Relaxed surfaces of SnO2 (Pbca)

Miller indices refer to the conventional cell with roughly a = 9.6 Å, b = 5.7 Å, c = 5.4 Å. A slab's termination, or an adsorbate's site, needn't be the most stable one. Unless it was free, the lattice is the bulk crystal's, which may come from another functional.

A (210) slab (48 O and 24 Sn atoms), relaxed in r2SCAN:
72
Lattice="5.4818 0 0 0 14.9854 0 0 0 24.2302" pbc="T T F"
O 3.069 7.26 7.148
O 5.153 14.753 7.148
O 1.836 3.5 7.265
O 0.905 10.993 7.265
O 4.573 4.445 7.817
O 3.65 11.938 7.817
O 2.557 0.827 8.036
Sn 4.637 6.48 8.006
O 0.184 8.32 8.036
Sn 3.585 13.973 8.006
Sn 3.425 2.713 8.065
Sn 4.798 10.206 8.065
Sn 0.717 0.273 8.824
O 5.223 2.114 8.773
O 0.95 5.984 8.802
Sn 2.024 7.765 8.824
O 2.999 9.607 8.773
O 1.791 13.476 8.802
Sn 0.782 3.939 8.928
Sn 1.959 11.432 8.928
O 3.656 6.771 9.705
O 4.567 14.264 9.705
O 2.554 3.302 9.812
O 0.187 10.795 9.812
O 5.29 4.15 10.785
O 2.933 11.643 10.785
O 0.955 0.573 10.878
O 1.786 8.066 10.878
O 3.712 1.442 11.632
Sn 3.512 3.469 11.612
O 4.511 8.935 11.632
Sn 4.711 10.962 11.612
Sn 3.477 7.153 11.67
Sn 4.746 14.646 11.67
O 2.561 5.32 11.843
O 0.18 12.813 11.843
O 5.302 6.569 12.388
O 2.921 14.062 12.388
Sn 1.97 0.928 12.618
O 1.77 2.955 12.599
Sn 0.736 4.736 12.56
Sn 0.771 8.421 12.618
O 0.971 10.447 12.599
Sn 2.005 12.229 12.56
O 0.192 0.246 13.446
O 4.526 3.824 13.352
O 2.549 7.739 13.446
O 3.696 11.316 13.352
O 2.928 1.095 14.419
O 5.295 8.587 14.419
O 0.915 5.118 14.525
O 1.826 12.611 14.525
Sn 4.7 0.458 15.303
Sn 3.523 7.95 15.303
Sn 4.765 4.124 15.406
O 3.691 5.906 15.428
Sn 3.457 11.617 15.406
O 4.532 13.398 15.428
O 0.258 2.282 15.457
O 2.483 9.775 15.457
Sn 2.057 1.683 16.165
O 2.925 3.57 16.194
Sn 1.896 5.41 16.224
Sn 0.684 9.176 16.165
O 5.298 11.062 16.194
Sn 0.845 12.902 16.224
O 1.832 7.444 16.413
O 0.909 14.937 16.413
O 3.646 0.897 16.965
O 4.577 8.389 16.965
O 0.328 4.629 17.082
O 2.412 12.122 17.082

A (310) slab (64 O and 32 Sn atoms), relaxed in r2SCAN:
96
Lattice="5.4818 0 0 0 19.7301 0 0 0 27.3546" pbc="T T F"
O 5.149 19.011 7.205
O 2.421 0.326 7.827
O 0.959 15.241 7.95
Sn 3.522 18.399 8.111
O 3.68 16.321 8.323
O 3.068 11.554 8.538
Sn 0.777 19.559 8.774
Sn 4.83 14.659 8.861
O 0.201 12.777 9.2
O 1.819 17.898 9.193
O 1.828 7.911 9.365
Sn 4.648 10.975 9.52
Sn 2.01 15.941 9.526
O 4.58 8.939 9.723
O 3.051 14.153 9.696
O 4.548 18.894 9.765
O 5.159 4.211 9.963
Sn 2.033 12.371 10.091
Sn 3.424 7.3 10.288
O 0.95 10.631 10.415
O 0.217 15.5 10.503
O 2.547 5.437 10.616
O 0.891 0.727 10.655
Sn 0.782 8.652 10.921
Sn 3.573 3.65 10.954
O 5.215 6.834 11.108
O 3.662 11.554 11.142
O 3.643 1.64 11.182
O 2.96 16.5 11.331
Sn 0.709 5.048 11.511
Sn 4.722 19.633 11.603
O 1.778 3.301 11.847
O 2.558 8.188 11.903
O 1.796 13.051 12.056
O 0.189 17.884 12.132
Sn 4.733 16.005 12.237
Sn 1.95 1.328 12.33
O 2.902 19.214 12.433
O 4.559 4.239 12.565
O 4.525 14.026 12.647
O 5.298 9.194 12.71
Sn 2.017 17.412 12.935
Sn 3.485 12.295 13.001
O 0.154 0.845 13.223
O 0.978 15.688 13.316
O 0.972 5.706 13.465
O 2.566 10.538 13.526
Sn 3.52 8.686 13.642
Sn 0.779 13.702 13.713
O 5.307 11.849 13.829
O 3.713 16.681 13.89
O 3.719 6.699 14.039
O 2.895 1.813 14.132
Sn 4.758 4.975 14.419
Sn 0.744 10.093 14.354
O 2.557 13.194 14.645
O 1.784 8.361 14.708
O 1.818 18.148 14.789
O 0.161 3.174 14.921
Sn 4.691 1.33 15.024
Sn 1.992 6.382 15.118
O 2.929 4.503 15.223
O 4.537 9.336 15.298
O 5.299 14.199 15.452
O 4.518 19.087 15.508
Sn 1.981 2.755 15.751
Sn 3.45 17.34 15.844
O 0.219 5.888 16.023
O 0.902 1.018 16.172
O 0.921 10.834 16.212
O 2.474 15.554 16.247
Sn 3.522 13.735 16.434
Sn 0.832 18.737 16.401
O 3.632 1.93 16.699
O 5.288 16.95 16.739
O 2.958 6.888 16.852
O 3.691 11.757 16.939
Sn 0.683 15.088 17.066
Sn 4.774 10.016 17.264
O 2.418 18.177 17.392
O 1.807 3.494 17.59
O 1.839 13.449 17.632
O 0.31 8.235 17.659
Sn 4.751 6.447 17.829
Sn 1.907 11.413 17.835
O 4.569 14.477 17.99
O 4.56 4.49 18.162
O 2.942 9.61 18.155
Sn 2.089 7.729 18.494
Sn 3.518 2.829 18.581
O 0.327 10.834 18.817
O 0.939 6.066 19.031
Sn 0.781 3.989 19.244
O 3.7 7.146 19.404
O 5.162 2.332 19.528
O 2.408 3.377 20.15

A (211) slab (64 O and 32 Sn atoms), relaxed in r2SCAN:
96
Lattice="7.9368 0 0 -0.3644 12.4761 0 0 0 26.4584" pbc="T T F"
O 6.948 0.112 7.203
O 0.267 2.677 7.291
O 7.609 5.624 7.461
O -0.238 9.166 7.688
O 1.532 11.743 7.947
Sn 0.714 0.867 8.004
Sn 6.791 3.892 7.971
O 5.235 2.393 8.147
O 4.8 8.187 8.118
O 4.907 4.957 8.195
O 2.387 5.162 8.614
Sn 1.345 9.861 8.648
Sn 5.719 0.422 8.689
Sn 3.572 3.516 8.71
Sn 3.755 6.705 8.749
O 1.916 7.721 8.823
O 2.386 1.881 8.942
Sn 6.319 9.08 9.103
Sn 0.561 6.147 9.168
O 5.342 10.913 9.161
O 7.413 0.953 9.696
O 7.577 4.326 9.768
O 6.934 7.234 9.97
O 2.718 10.179 10.146
O 0.064 9.971 10.221
O 4.415 0.351 10.291
O 3.856 3.286 10.657
O 4.012 6.545 10.742
Sn 2.841 1.481 10.998
O 5.387 9.06 10.995
Sn 4.479 10.876 11.023
O 1.15 5.773 11.232
O 1.173 12.414 11.363
O 1.159 2.492 11.587
Sn 7.674 0.967 11.702
Sn 5.809 7.17 11.679
Sn 1.372 10.377 11.707
Sn -0.027 4.152 11.758
O 6.502 2.619 11.869
O 6.081 11.774 12.024
O 6.105 5.174 12.104
Sn 2.667 6.622 12.312
O 1.724 8.434 12.319
Sn 4.81 3.611 12.444
O 3.194 10.862 12.64
O 3.826 1.805 12.754
O 3.178 4.71 13.037
O 4.387 7.329 13.187
O 6.971 7.666 13.272
O 0.244 10.285 13.421
O 7.897 0.714 13.704
O 0.228 4.134 13.818
Sn 6.548 11.384 14.015
O 1.698 6.562 14.139
Sn 0.755 8.373 14.146
O 5.277 3.222 14.435
O 5.254 9.822 14.354
O 4.856 12.376 14.59
Sn 3.449 10.844 14.7
Sn 4.049 1.552 14.757
Sn 2.05 4.619 14.751
Sn 5.549 7.825 14.78
O 2.627 0.027 14.872
O 2.249 2.582 15.095
O 2.272 9.222 15.226
Sn 6.88 4.12 15.435
Sn 0.945 1.039 15.46
O 5.972 5.936 15.464
O 7.346 8.451 15.716
O 7.502 11.709 15.802
O 7.308 2.168 16.167
O 3.358 5.024 16.238
O 0.704 4.817 16.312
O 4.425 7.761 16.488
O 3.782 10.669 16.691
O 4.31 1.566 16.762
O 6.016 4.082 17.298
Sn 2.86 8.849 17.29
Sn 5.04 5.915 17.356
O 1.4 0.638 17.517
O 1.506 7.274 17.636
Sn 7.604 8.291 17.71
Sn -0.15 11.48 17.748
Sn 6.004 2.098 17.769
Sn 2.077 5.134 17.811
O 1.035 9.833 17.844
O 6.488 0.126 18.311
O 6.558 6.809 18.34
O 6.451 10.038 18.263
Sn 3.072 1.652 18.454
O 1.889 3.252 18.512
Sn 4.568 11.103 18.488
O 3.66 5.829 18.771
O 3.749 9.371 18.998
O 3.155 12.318 19.167
O 4.775 2.407 19.255

A (101) slab (48 O and 24 Sn atoms), relaxed in r2SCAN:
72
Lattice="5.7396 0 0 0 11.0834 0 0 0 28.4718" pbc="T T F"
O 3.771 6.128 7.465
O 1.768 0.838 7.89
O 0.489 3.298 8.216
O 3.853 8.82 8.245
O 1.33 8.931 8.19
Sn 4.921 4.749 8.319
Sn 2.496 7.243 8.429
O 4.754 0.151 8.601
O 3.446 3.441 8.646
O 0.79 6.156 8.691
Sn 2.773 10.51 8.698
Sn 0.447 1.595 9.205
Sn 5.472 9.426 9.327
O 1.044 10.681 10.22
O 4.713 5.099 10.337
O 2.299 7.405 10.467
Sn 3.373 3.426 10.583
O 2.083 1.832 10.698
O 5.186 7.929 10.671
O 3.598 10.082 10.697
Sn 0.58 6.211 10.785
O 5.014 2.09 10.88
O 1.877 4.701 11.153
Sn 2.24 0.163 11.832
Sn 3.497 8.276 11.86
O 3.723 3.588 12.62
O 2.005 9.383 12.704
Sn 5.152 2.145 12.921
O 0.687 6.257 12.854
O 3.551 6.521 12.987
O 0.659 0.499 13.102
O 3.575 0.763 13.247
Sn 2.263 4.911 13.16
O 4.845 8.756 13.337
O 0.891 3.415 13.507
Sn 0.617 9.826 14.188
Sn 5.122 6.918 14.284
O 4.849 2.246 14.964
O 0.895 7.989 15.135
O 2.164 4.897 15.225
Sn 3.476 0.75 15.312
O 5.081 5.161 15.37
O 2.189 10.223 15.485
Sn 0.587 3.516 15.551
O 5.053 10.488 15.618
O 3.735 7.361 15.768
O 2.017 2.073 15.852
Sn 3.499 5.498 16.639
Sn 2.243 8.468 16.612
O 3.863 0.959 17.319
O 0.725 3.571 17.592
Sn 5.159 10.533 17.687
O 3.656 3.829 17.774
O 2.142 6.663 17.775
O 0.553 8.815 17.801
Sn 2.367 2.235 17.889
O 3.441 9.34 18.005
O 1.027 0.562 18.134
O 4.695 6.063 18.252
Sn 0.267 7.318 19.145
Sn 5.292 4.066 19.266
O 2.294 2.22 19.826
Sn 2.967 6.234 19.774
O 4.949 10.588 19.78
O 0.985 5.51 19.871
Sn 3.244 9.501 20.042
Sn 0.819 0.912 20.153
O 1.887 7.924 20.227
O 5.25 2.363 20.256
O 4.41 7.813 20.282
O 3.972 4.823 20.581
O 1.969 10.617 21.007
